Relaxed structures: amorphous SiO2/HfO2 with an oxide layer of 50% Be and 50% Ta

Each slab has the added oxide between SiO2 below and HfO2 above. Learned potentials melted, quenched and relaxed it. DFT then relaxed only its middle, for up to 12 steps.

A slab (Be4Hf24O110Si24Ta4), relaxed in r2SCAN:
166
Lattice="10.5 0 0 0 10.5 0 0 0 29" pbc="T T F"
O 3.967 4.629 5.291
O 3.258 1.998 5.526
O 1.226 3.705 5.582
O 4.621 7.228 5.624
Si 2.859 3.557 5.886
O 6.643 5.344 5.954
Si 5.016 5.669 6.038
O 9.304 4.615 6.334
O 6.356 9.007 6.288
O 3.869 9.921 6.343
O 9.648 1.973 6.355
O 8.404 7.239 6.392
O 8.76 9.915 6.516
Si 10.417 3.417 6.565
Si 4.815 8.59 6.558
Si 8.084 5.656 6.719
Si 3.644 0.997 6.773
Si 7.81 8.662 6.92
Si 8.967 0.831 7.303
O 5.014 1.647 7.362
O 2.965 3.715 7.497
O 4.716 5.544 7.616
O 2.458 1.23 7.915
O 7.546 1.38 7.861
O 0.539 3.223 8.084
O 4.599 8.04 8.087
O 8.011 5.58 8.347
O 2.336 6.853 8.271
Si 2.073 2.758 8.45
Si 6.07 1.26 8.509
Si 3.93 6.607 8.514
O 9.85 0.458 8.598
O 7.625 8.585 8.554
O 5.637 10.237 8.877
O 10.43 6.488 9.071
O 0.984 8.976 9.163
Si 1.236 7.369 9.335
O 5.616 2.381 9.598
Si 9.112 5.707 9.629
Si 6.84 9.524 9.675
Si 10.439 10.02 9.75
O 2.673 2.904 9.925
O 4.162 6.492 10.12
O 7.396 0.456 10.34
O 9.568 4.346 10.419
O 9.376 9.162 10.656
O 0.757 0.443 10.763
O 1.725 7.058 10.845
Ta 4.246 2.267 10.947
O 8.548 6.625 10.879
O 6.815 8.554 10.974
O 3.776 0.542 11.091
Si 8.34 8.132 11.347
Si 3.27 7.066 11.388
Si 7.249 1.362 11.711
O 8.477 2.385 11.666
Si 9.655 3.484 11.827
O 3.551 8.528 11.956
Be 3.151 9.97 11.982
O 5.875 2.086 12.085
O 0.537 2.575 12.121
Si 0.768 0.978 12.267
O 3.533 3.281 12.393
O 3.465 5.951 12.534
O 7.434 0.267 12.903
O 2.044 0.187 12.983
O 8.604 8.475 13.004
O 9.504 4.365 13.144
O 10.033 0.405 13.162
Si 3.558 4.568 13.334
Si 8.708 10.104 13.572
O 6.939 6.538 13.757
O 5.071 4.533 14.054
Be 8.053 7.422 14.148
O 2.415 4.495 14.441
Be 1.874 9.886 14.414
Be 10.222 4.421 14.451
Si 5.819 5.888 14.664
O 0.86 8.82 14.726
O 4.64 6.995 14.938
O 0.206 5.734 15.129
O 3.369 9.601 15.144
O 8.646 10.354 15.164
O 4.617 1.911 15.371
O 0.195 3.341 15.537
O 8.648 7.763 15.49
O 1.448 0.901 15.597
O 7.799 2.438 15.579
Si 4.414 8.406 15.698
Ta 6.12 3.145 15.809
O 6.494 5.035 15.915
Hf 0.205 7.515 15.915
Hf 9.752 1.615 16.031
O 5.777 9.194 16.022
Ta 3.207 0.972 16.216
Hf 1.705 4.752 16.244
O 3.764 4.372 16.631
O 1.862 6.689 16.935
Hf 8.163 9.222 16.908
O 3.978 7.942 17.244
O 9.643 0.119 17.432
O 5.958 2.803 17.623
O 2.935 2.234 17.727
O 9.781 8.088 17.68
O 3.567 10.361 17.692
O 6.818 0.105 17.772
O 9.828 2.478 17.866
O 6.878 7.902 17.953
Hf 5.324 9.245 18.195
O 0.235 5.322 18.281
Ta 4.287 3.983 18.393
O 5.59 5.214 18.765
Hf 2.928 7.023 18.831
O 2.908 5.081 19.061
Hf 9.846 3.883 19.269
Hf 9.969 6.989 19.312
Hf 10.126 0.905 19.36
Hf 3.132 1.029 19.449
Hf 6.783 1.31 19.419
O 8.467 5.476 19.408
O 1.404 0.078 19.492
Hf 6.805 6.611 19.472
O 5.005 0.143 19.69
O 4.749 7.813 19.707
O 8.33 0.201 19.828
O 1.326 7.718 19.77
O 0.922 2.732 19.901
O 4.538 2.686 19.854
O 8.188 2.8 19.896
O 8.326 7.941 19.994
O 3.004 1.459 21.53
O 6.501 1.461 21.528
O 10 1.458 21.525
O 3.004 6.709 21.528
O 6.497 6.71 21.53
O 10.002 6.708 21.525
O 3.005 3.986 21.721
O 6.499 3.987 21.722
O 10.004 3.984 21.72
O 3.005 9.236 21.721
O 6.5 9.237 21.72
O 10.002 9.236 21.72
Hf 1.254 2.87 22.008
Hf 4.752 2.869 22.012
Hf 8.251 2.87 22.01
Hf 1.252 8.121 22.007
Hf 4.753 8.119 22.011
Hf 8.251 8.121 22.009
Hf 3.005 0.205 23.112
Hf 6.503 0.206 23.112
Hf 10.003 0.208 23.11
Hf 3.004 5.455 23.112
Hf 6.501 5.455 23.114
Hf 10.004 5.456 23.109
O 1.249 1.501 23.482
O 4.756 1.5 23.488
O 8.254 1.5 23.485
O 1.255 4.308 23.535
O 4.751 4.305 23.543
O 8.252 4.306 23.536
O 1.25 6.75 23.479
O 4.752 6.748 23.486
O 8.254 6.747 23.48
O 1.255 9.56 23.533
O 4.753 9.557 23.539
O 8.251 9.558 23.535

A slab (Be4Hf24O110Si24Ta4), relaxed in r2SCAN:
166
Lattice="10.5 0 0 0 10.5 0 0 0 29" pbc="T T F"
O 2.502 4.258 5.224
O 5.231 5.897 5.446
O 10.445 3.09 5.642
Si 3.899 4.96 5.873
O 7.493 2.953 6.068
O 7.966 6.501 6.103
Si 1.437 3.488 6.237
O 4.702 3.563 6.201
Si 9.06 3.06 6.583
Si 6.396 6.218 6.59
O 0.376 6.528 6.615
O 3.147 6.063 6.846
O 2.119 2.193 6.901
Si 6.14 3.351 6.95
Si 9.309 6.097 6.986
O 9.16 4.525 7.227
O 5.918 7.503 7.446
O 6.425 4.864 7.527
Si 1.668 5.991 7.536
O 9.197 1.808 7.616
O 1.319 4.409 7.597
O 5.834 2.175 8.02
O 5.696 10.062 8.184
O 3.481 0.656 8.266
O 9.209 6.753 8.434
Si 2.323 1.757 8.453
Si 6.169 8.598 8.605
Si 5.029 0.92 8.684
O 7.749 8.847 8.797
O 0.892 1.212 8.975
O 1.892 6.64 9.016
Si 9.854 1.72 9.098
O 2.966 2.959 9.32
Si 8.555 7.67 9.591
O 9.748 3.202 9.852
O 5.355 8.07 9.908
O 5.193 1.046 10.296
O 8.979 1.01 10.284
O 7.497 6.808 10.498
O 7.162 2.99 10.619
Si 1.857 6.403 10.642
O 9.53 8.326 10.716
Si 8.668 2.533 10.887
Si 2.897 3.43 10.862
O 2.507 4.969 10.947
Si 6.083 7.328 11.155
O 0.382 6.296 11.345
O 2.609 7.634 11.424
O 1.859 2.376 11.534
O 4.308 3.249 11.603
Ta 5.849 2.095 11.706
O 5.313 6.001 11.691
Si 10.077 7.533 12.038
O 2.275 10.222 12.06
O 6.261 8.472 12.297
O 7.277 0.968 12.407
O 9.001 3.042 12.439
Si 1.749 1.152 12.569
Si 2.2 8.67 12.633
O 0.607 8.43 12.9
O 0.196 1.165 13.037
O 6.401 3.775 12.992
Si 5.499 5.197 13.102
O 8.925 7.097 13.085
O 5.004 1.021 13.205
Be 7.88 3.802 13.389
Hf 6.57 9.947 13.519
Si 10.001 2.476 13.654
O 2.547 1.578 13.924
O 4.151 4.93 13.888
O 6.516 6.203 13.894
O 3.055 8.55 13.993
O 0.54 3.648 14.082
Si 8.105 6.27 14.206
O 8.595 4.761 14.261
O 8.046 9.444 14.666
O 8.969 2.081 14.813
Ta 4.072 1.094 14.895
Be 3.642 4.017 14.931
O 5.195 9.997 15.142
Si 0.785 4.516 15.445
O 0.657 6.152 15.506
O 4.464 2.774 15.576
O 8.113 6.9 15.734
O 2.364 4.249 15.81
O 5.367 7.416 16.021
Hf 3.748 8.528 15.96
O 2.97 0.185 16.18
O 10.353 10.33 16.313
Hf 8.793 8.901 16.406
O 5.866 4.649 16.466
O 10.328 3.938 16.612
Hf 9.242 1.673 16.727
O 1.743 8.57 16.655
Ta 6.494 6.267 16.903
O 2.896 6.558 16.876
Si 1.188 6.968 16.867
Be 5.042 3.421 17.056
Be 2.952 5.002 17.134
O 8.007 0.113 17.309
O 10.197 7.702 17.431
Ta 1.477 10.425 17.466
O 0.523 1.724 17.696
O 8.3 2.997 17.84
O 4.095 9.002 17.936
O 5.562 2.307 18.001
O 3.737 3.98 17.958
O 7.585 8.191 18.003
O 7.866 5.521 18.21
O 0.985 5.943 18.274
Hf 9.665 4.686 18.439
O 5.62 6.468 18.697
O 2.546 1.002 18.873
O 0.669 9.739 18.997
Hf 7.689 9.989 19.269
Hf 7.15 2.399 19.412
Hf 3.947 2.533 19.36
Hf 4.283 7.84 19.406
Hf 0.4 7.65 19.548
O 9.022 0.956 19.633
O 6.261 0.692 19.75
Hf 7.614 6.97 19.677
Hf 0.596 1.737 19.751
O 9.482 6.159 19.913
O 9.726 3.404 19.969
O 2.338 8.033 20.03
O 2.129 3.184 20.12
O 6.058 8.566 20.136
O 9.049 8.602 20.115
O 5.701 3.519 20.194
O 0.555 2.134 21.751
O 4.052 2.134 21.751
O 7.554 2.137 21.75
O 0.556 7.385 21.753
O 4.053 7.385 21.754
O 7.557 7.386 21.753
O 0.56 4.662 21.948
O 4.059 4.661 21.947
O 7.56 4.663 21.945
O 0.559 9.91 21.947
O 4.058 9.91 21.947
O 7.559 9.912 21.944
Hf 2.309 3.546 22.237
Hf 5.809 3.547 22.235
Hf 9.309 3.548 22.235
Hf 2.308 8.797 22.238
Hf 5.808 8.798 22.236
Hf 9.308 8.798 22.237
Hf 0.559 0.883 23.335
Hf 4.059 0.883 23.335
Hf 7.559 0.884 23.333
Hf 0.561 6.133 23.337
Hf 4.061 6.131 23.337
Hf 7.56 6.132 23.336
O 2.305 2.176 23.71
O 5.806 2.177 23.706
O 9.306 2.177 23.706
O 2.306 7.426 23.712
O 5.806 7.427 23.709
O 9.309 7.427 23.71
O 2.312 4.984 23.762
O 5.811 4.986 23.761
O 9.31 4.986 23.761
O 2.309 10.235 23.761
O 5.81 10.236 23.76
O 9.309 10.236 23.761

A slab (Be4Hf24O110Si24Ta4), relaxed in r2SCAN:
166
Lattice="10.5 0 0 0 10.5 0 0 0 28" pbc="T T F"
O 4.016 4.548 5.021
O 1.372 5.433 5.14
O 9.2 5.596 5.093
O 5.059 8.904 5.102
O 6.581 5.103 5.227
O 3.246 7.139 5.2
O 7.426 7.683 5.266
O 7.062 10.428 5.339
O 5.934 2.507 5.385
O 8.515 2.015 5.488
O 2.529 9.743 5.479
Si 2.9 5.617 5.608
O 0.161 3.307 5.661
Si 5.436 4.038 5.692
Si 7.759 6.128 5.675
O 0.315 0.647 5.791
Si 0.003 4.905 5.814
Si 3.629 8.592 5.772
Si 6.535 8.962 5.768
Si 7.073 1.446 5.918
Si 9.963 1.967 6.191
Si 1.467 10.311 6.564
O 2.956 5.472 7.234
O 5.168 4.098 7.307
O 7.894 6.068 7.286
O 0.84 8.974 7.282
O 10.377 5.223 7.413
O 3.792 8.636 7.408
O 6.391 8.9 7.407
O 7.075 1.338 7.537
O 2.117 0.875 7.637
O 9.82 1.981 7.811
O 5.305 6.587 7.767
Si 4.356 5.309 8.032
O 4.625 1.343 8.116
Si 5.158 8.145 8.149
Si 9.157 5.873 8.266
Si 10.428 8.748 8.637
Si 3.162 1.261 8.814
Si 6.082 1.66 8.788
O 9.639 7.34 8.771
O 9.383 10.014 8.752
Si 9.746 1.071 9.132
O 6.547 3.115 9.399
O 8.72 4.764 9.452
O 4.057 5.287 9.582
O 2.931 2.615 9.708
O 5.265 8.398 9.71
O 3.034 10.487 9.841
O 0.946 8.816 9.905
O 0.593 0.913 10.032
O 8.72 1.953 9.978
O 6.003 0.747 10.15
Si 7.994 3.423 10.112
Si 1.577 10.188 10.479
O 6.32 5.367 11.028
Si 4.719 5.433 11.055
Si 5.337 8.222 11.308
Si 3.069 2.905 11.351
Si 5.257 0.713 11.594
Be 7.309 6.278 11.688
O 4.386 6.943 11.675
O 3.945 1.602 11.824
O 8.011 3.395 11.757
O 3.979 4.196 11.778
O 6.859 7.837 11.805
O 4.97 9.657 11.946
O 1.679 3.027 12.093
O 1.674 10.144 12.085
O 8.563 6.33 12.564
O 6.321 1.397 12.672
O 9.839 9.202 12.753
Si 7.268 2.727 13.017
Be 0.592 2.799 13.074
Si 0.485 10.296 13.169
O 10.464 1.33 13.255
Ta 8.399 8.098 13.262
O 6.396 3.939 13.632
O 7.298 9.524 13.863
O 8.086 1.904 14.207
O 10.28 3.578 14.237
O 4.745 10.458 14.489
Be 9.703 1.966 14.596
O 1.05 9.892 14.624
Ta 6.473 0.506 14.849
O 8.689 7.41 14.973
O 4.263 5.368 15.229
Ta 5.973 4.596 15.393
Hf 9.654 5.097 15.407
Hf 3.027 10.294 15.499
O 5.848 2.2 15.677
O 6.446 6.467 15.751
O 3.092 8.199 15.788
O 10.296 1.303 15.934
O 2.579 1.747 15.901
O 0.534 6.462 15.89
O 7.864 4.206 15.99
Be 0.205 10.231 16.038
Hf 4.453 6.993 16.442
O 6.905 10.151 16.432
Hf 7.763 7.969 16.811
O 9.669 9.149 16.882
O 10.145 4.025 17.017
O 1.578 9.806 16.959
O 2.449 3.974 17.127
O 4.111 0.123 17.193
O 5.526 4.067 17.185
Hf 1.234 7.67 17.237
Hf 0.996 2.398 17.256
Hf 4.139 2.444 17.292
O 5.786 8.165 17.44
Hf 7.289 2.784 17.612
O 8.68 6.466 17.649
O 3.095 6.592 17.882
O 8.395 1.257 18.058
O 5.755 1.636 18.348
O 2.712 1.806 18.507
Hf 5.799 10.039 18.483
O 0.494 1.031 18.646
Hf 9.606 5.088 18.743
O 0.79 6.276 18.673
Hf 9.479 10.24 18.694
Ta 2.458 4.937 18.751
Hf 2.404 10.389 18.774
O 7.688 9.128 18.96
O 7.956 3.874 19.089
O 0.819 3.794 19.184
O 3.974 3.917 19.176
O 0.783 8.974 19.162
O 4.11 9.265 19.258
O 2.455 5.031 20.83
O 5.957 5.032 20.83
O 9.455 5.031 20.829
O 2.454 10.284 20.842
O 5.957 10.282 20.84
O 9.453 10.283 20.845
O 2.455 2.503 21.029
O 5.952 2.504 21.03
O 9.453 2.504 21.031
O 2.455 7.757 21.034
O 5.954 7.756 21.033
O 9.455 7.756 21.035
Hf 0.705 3.618 21.311
Hf 4.204 3.617 21.313
Hf 7.703 3.618 21.312
Hf 0.705 8.871 21.326
Hf 4.205 8.869 21.324
Hf 7.704 8.87 21.325
Hf 2.454 1.034 22.424
Hf 5.954 1.032 22.423
Hf 9.453 1.036 22.425
Hf 2.454 6.279 22.416
Hf 5.954 6.279 22.416
Hf 9.454 6.278 22.416
O 0.704 2.179 22.841
O 4.202 2.177 22.844
O 7.702 2.179 22.842
O 0.704 4.983 22.786
O 4.205 4.983 22.787
O 7.707 4.984 22.786
O 0.704 7.423 22.845
O 4.203 7.423 22.846
O 7.702 7.424 22.845
O 0.705 10.237 22.801
O 4.208 10.235 22.798
O 7.702 10.237 22.801

A slab (Be4Hf24O110Si24Ta4), relaxed in r2SCAN:
166
Lattice="10.5 0 0 0 10.5 0 0 0 29" pbc="T T F"
O 6.726 3.791 5.298
O 4.233 2.712 5.368
O 1.91 1.123 5.757
O 9.252 4.657 5.794
Si 5.255 3.833 5.983
O 4.84 5.424 5.962
O 0.233 6.815 6.111
O 0.331 9.541 6.133
Si 3.357 1.663 6.284
Si 7.985 3.82 6.326
O 4.16 0.255 6.512
O 8.288 2.269 6.644
O 8.543 8.26 6.587
Si 10.364 5.351 6.749
Si 10.164 8.204 6.746
Si 1.011 0.326 6.859
O 1.026 4.237 6.892
O 6.202 9.382 6.986
O 4.175 7.852 7.118
Si 4.406 6.244 7.328
Si 4.647 9.438 7.365
O 10.489 1.35 7.564
O 2.946 2.609 7.565
O 5.408 3.419 7.58
Si 7.622 9.087 7.639
O 7.623 4.59 7.716
O 3.037 5.492 7.718
Si 8.918 1.454 7.883
Si 2.288 4.052 7.893
O 8.337 10.475 7.976
O 1.908 10.267 8.083
O 9.9 5.67 8.282
O 10.433 8.205 8.36
O 5.475 5.844 8.536
Si 6.268 4.406 8.569
O 4.267 9.809 8.906
O 7.386 8.302 9.025
O 8.599 2.178 9.28
Si 10.288 6.881 9.287
Si 2.774 10.215 9.444
O 2.047 3.807 9.453
O 6.639 3.814 10.031
O 2.642 1.158 10.132
O 1.148 6.689 10.122
O 9.139 7.152 10.434
Si 7.843 2.842 10.526
Si 8.037 8.342 10.51
O 2.333 9.034 10.463
Si 2.455 2.713 10.593
O 8.719 9.807 10.729
Si 1.988 7.612 11.152
O 7.331 1.562 11.405
O 3.747 3.131 11.402
O 8.992 3.62 11.379
O 1.143 2.84 11.515
O 3.32 6.718 11.522
Si 8.464 0.452 11.847
O 6.982 8.182 11.777
Si 10.202 2.83 12.144
O 9.798 1.255 12.193
O 1.169 7.915 12.543
Be 4.233 3.256 12.788
Si 3.641 6.135 12.998
O 7.965 10.148 13.147
Si 6.771 9.062 13.151
O 4.451 4.753 13.315
O 5.353 9.849 13.393
O 10.354 3.46 13.628
O 2.209 5.932 13.753
O 4.474 7.282 13.803
O 4.42 2.206 13.943
Be 5.263 0.831 14.196
Ta 1.197 7.431 14.428
O 1.662 1.592 14.635
O 6.864 8.292 14.608
O 9.919 8.097 14.825
O 6.621 1.269 14.877
Si 0.332 2.499 14.867
Be 4.546 4.527 14.92
O 2.53 8.606 14.977
Ta 4.463 8.739 15.04
O 9.648 1.427 15.103
O 4.24 0.125 15.44
Hf 3.288 2.022 15.623
O 3.203 4.096 15.62
O 5.879 4.71 15.62
O 8.135 6.22 15.815
O 8.2 3.459 15.942
Ta 8.354 8.185 15.945
Ta 7.986 1.478 16.025
O 1.162 6.217 16.009
O 0.691 3.491 16.118
Si 7.397 4.822 16.13
Be 1.791 4.823 16.164
O 8.155 10.043 16.321
O 4.755 7.877 16.649
O 4.172 2.033 17.517
O 9.777 8.334 17.487
O 7.242 7.954 17.637
O 1.688 1.337 17.74
O 7.027 1.773 17.743
O 9.637 1.421 17.78
O 7.09 4.937 17.811
O 1.849 4.875 17.866
O 1.714 8.53 17.923
O 4.584 4.965 18.033
O 9.838 4.958 17.983
Hf 0.524 6.649 18.076
Hf 5.66 6.68 18.09
Hf 0.425 10.189 18.139
Hf 0.35 3.155 18.18
Hf 5.6 3.236 18.297
O 4.093 10.222 19.247
Hf 3.091 1.442 19.287
Hf 8.21 1.359 19.387
Hf 3.087 4.959 19.423
Hf 8.425 4.988 19.447
O 4.175 6.986 19.379
Hf 8.205 8.474 19.377
Hf 3.018 8.628 19.444
O 9.482 10.096 19.491
O 9.382 3.143 19.625
O 9.454 6.818 19.558
O 1.653 3.187 19.783
O 4.207 3.15 19.77
O 1.661 6.617 19.807
O 6.858 6.671 19.824
O 1.579 10.281 19.839
O 6.883 3.215 19.872
O 7.022 10.183 19.855
O 2.795 1.459 21.503
O 8.045 1.462 21.503
O 2.793 4.949 21.505
O 8.044 4.952 21.505
O 2.791 8.45 21.501
O 8.041 8.455 21.499
O 0.266 1.453 21.697
O 5.518 1.452 21.703
O 5.515 4.95 21.704
O 0.265 4.952 21.701
O 5.513 8.448 21.697
O 0.264 8.453 21.691
Hf 1.382 3.203 21.987
Hf 6.632 3.202 21.991
Hf 1.378 6.702 21.984
Hf 6.627 6.699 21.987
Hf 1.379 10.203 21.983
Hf 6.627 10.2 21.985
Hf 4.043 1.449 23.09
Hf 9.293 1.451 23.087
Hf 4.042 4.947 23.092
Hf 9.293 4.952 23.09
Hf 4.04 8.446 23.088
Hf 9.292 8.452 23.083
O 2.748 3.202 23.465
O 5.191 3.197 23.517
O 7.999 3.205 23.466
O 10.441 3.2 23.511
O 2.744 6.699 23.46
O 5.186 6.699 23.515
O 7.997 6.706 23.458
O 10.437 6.705 23.509
O 2.745 10.203 23.457
O 5.185 10.194 23.51
O 7.996 10.205 23.456
O 10.437 10.2 23.508

A slab (Be4Hf24O110Si24Ta4), relaxed in r2SCAN:
166
Lattice="10.5 0 0 0 10.5 0 0 0 29" pbc="T T F"
O 2.177 1.953 5.238
O 4.917 3.121 5.5
O 10.025 1.533 5.656
O 7.594 2.522 5.752
O 1.139 9.95 5.758
O 7.888 10.375 5.885
Si 1.027 1.058 6.016
Si 3.613 2.255 6.011
O 4.228 0.771 6.185
Si 8.544 1.323 6.301
Si 6.32 3.353 6.337
O 6.665 4.953 6.344
O 7.317 7.693 6.282
O 0.892 7.412 6.497
O 9.104 5.886 6.618
O 3.289 8.769 6.636
O 0.946 4.78 6.839
Si 1.653 8.799 6.805
Si 7.544 6.204 6.925
Si 7.343 9.203 6.885
Si 0.102 6.146 7.146
Si 4.272 9.977 7.154
O 3.107 3.1 7.311
O 5.803 9.532 7.277
O 1.308 1.248 7.622
O 6.145 2.661 7.815
Si 2.081 4.221 7.846
O 8.712 1.345 7.945
O 3.034 5.487 8.202
O 8.376 9.32 8.165
O 1.35 9.315 8.347
O 3.615 0.023 8.539
O 7.179 6.339 8.503
Si 2.012 0.276 8.733
O 10.498 6.438 8.726
Si 8.544 0.18 9.069
O 1.392 3.718 9.226
O 4.898 7.233 9.251
Si 6.406 2.131 9.376
Si 3.603 6.284 9.445
O 6.938 0.568 9.46
Si 6.436 6.954 9.757
O 2.383 7.234 9.877
O 7.717 2.942 9.992
Si 0.806 6.906 10.09
O 1.667 0.231 10.325
O 5.127 2.344 10.346
O 9.355 0.757 10.35
O 7.241 8.183 10.427
O 3.935 5.129 10.542
Si 0.994 3.979 10.784
Si 8.844 2.258 10.94
O 6.34 5.88 10.948
O 0.405 8.301 10.872
O 0.737 5.584 11.043
O 10.113 3.212 11.095
Si 1.321 9.553 11.426
O 5.314 9.275 11.614
O 2.148 3.389 11.736
Si 4.98 5.541 11.741
Si 6.823 8.733 11.912
Hf 3.935 2.623 11.976
O 3.574 0.724 12.148
O 2.736 8.841 12.124
O 8.147 2.087 12.42
O 7.816 9.845 12.437
O 5.343 4.15 12.482
Si 4.098 9.784 12.511
O 4.186 6.603 12.611
O 0.603 10.27 12.658
Be 2.943 7.369 12.89
Be 7.662 0.711 12.961
O 6.712 7.524 12.995
O 7.628 5.059 13.618
Hf 6.707 3.295 13.812
O 6.604 1.123 14.031
O 4.406 2.504 13.995
Si 7.438 6.582 14.085
O 2.026 7.19 14.081
O 4.588 9.633 14.051
Si 0.642 0.28 14.194
O 0.555 1.943 14.153
O 8.808 7.366 14.448
O 9.725 10.352 14.894
O 1.835 10.205 15.047
Ta 5.67 0.089 15.338
O 8.269 2.935 15.319
Be 4.406 3.163 15.37
Ta 10.101 2.919 15.458
O 6.599 6.538 15.51
O 5.865 3.745 15.554
Hf 8.918 8.793 15.744
O 6.955 9.33 15.736
O 0.105 4.682 15.819
Ta 2.04 6.938 15.887
O 3.374 5.649 16.11
O 0.133 7.528 16.332
O 4.054 0.265 16.412
Be 2.577 10.037 16.382
O 6.528 1.314 16.735
O 3.676 2.997 16.727
O 2.609 8.4 16.916
O 10.421 2.012 16.982
Hf 6.804 3.367 17.304
Hf 9.921 5.91 17.34
O 8.088 4.961 17.395
Ta 6.53 6.483 17.405
O 8.406 7.505 17.387
O 5.345 7.892 17.623
O 1.507 5.893 17.696
O 1.921 0.297 17.756
O 5.428 4.997 17.826
Hf 3.242 4.682 17.923
O 8.849 10.158 17.879
Hf 3.633 1.443 18.124
Hf 0.096 0.636 18.45
Hf 7.067 0.679 18.622
O 8.296 2.385 18.615
O 2.105 2.968 18.638
O 5.133 0.091 18.746
O 5.44 2.579 18.708
Hf 1.893 7.924 18.995
Hf 8.789 8.325 19.231
O 0.214 9.156 19.211
O 3.393 6.447 19.289
O 10.181 6.578 19.277
O 7.069 6.725 19.352
Hf 5.136 8.697 19.412
O 3.225 9.122 19.623
O 7.123 9.374 19.644
O 10.473 4.005 20.248
O 3.561 4.125 20.202
O 0.008 1.424 20.329
O 7.001 4.074 20.282
O 3.478 1.582 20.43
O 6.982 1.508 20.534
Hf 8.705 3.057 20.634
Hf 1.78 3.092 20.66
Hf 5.267 3.072 20.721
O 1.719 7.473 21.081
O 5.221 7.472 21.076
O 8.733 7.468 21.08
Hf 3.491 5.938 21.278
Hf 6.996 5.936 21.278
Hf 10.491 5.935 21.28
O 5.229 10.044 21.746
O 1.74 4.949 21.777
O 8.739 4.945 21.785
O 5.241 4.952 21.775
O 1.724 10.043 21.758
O 8.724 10.039 21.761
Hf 3.471 0.644 22.295
Hf 6.972 0.643 22.307
Hf 10.47 0.641 22.305
O 1.73 1.979 22.46
O 5.228 1.979 22.462
O 8.731 1.975 22.478
Hf 1.727 8.375 22.887
Hf 5.228 8.38 22.881
Hf 8.73 8.371 22.888
O 3.48 7.125 23.019
O 6.981 7.127 23.016
O 10.481 7.121 23.025
O 3.483 9.566 23.598
O 6.97 9.564 23.607
O 10.476 9.561 23.607
